Relaxed crystal structures

Y3Ag4Al4 (Immm), relaxed in r2SCAN:
{"group": "Immm", "cell": {"a": 3.576, "b": 4.576, "c": 27.833}, "sites": [["Y", "2a", 0, 0, 0], ["Y", "4j", 0.5, 0, 0.3564], ["Ag", "4i", 0, 0, 0.2604], ["Ag", "4j", 0.5, 0, 0.0942], ["Al", "4i", 0, 0, 0.4524], ["Al", "4j", 0.5, 0, 0.1884]]}

Y3Ag4Zn4 (Immm), relaxed in r2SCAN:
{"group": "Immm", "cell": {"a": 3.583, "b": 4.516, "c": 27.446}, "sites": [["Y", "2a", 0, 0, 0], ["Y", "4j", 0.5, 0, 0.3583], ["Ag", "4i", 0, 0, 0.2602], ["Ag", "4j", 0.5, 0, 0.0937], ["Zn", "4i", 0, 0, 0.4542], ["Zn", "4j", 0.5, 0, 0.1881]]}

LaY4Ag5 (P4/mmm), relaxed in r2SCAN:
{"group": "P4/mmm", "cell": {"a": 3.651, "c": 18.421}, "sites": [["La", "1a", 0, 0, 0], ["Y", "2g", 0, 0, 0.2071], ["Y", "2g", 0, 0, 0.4024], ["Ag", "1d", 0.5, 0.5, 0.5], ["Ag", "2h", 0.5, 0.5, 0.1146], ["Ag", "2h", 0.5, 0.5, 0.3042]]}

LaY5Ag4 (P4/mmm), relaxed in r2SCAN:
{"group": "P4/mmm", "cell": {"a": 3.623, "c": 19.961}, "sites": [["La", "1a", 0, 0, 0], ["Y", "1d", 0.5, 0.5, 0.5], ["Y", "2h", 0.5, 0.5, 0.1373], ["Y", "2h", 0.5, 0.5, 0.3179], ["Ag", "2g", 0, 0, 0.2264], ["Ag", "2g", 0, 0, 0.41]]}
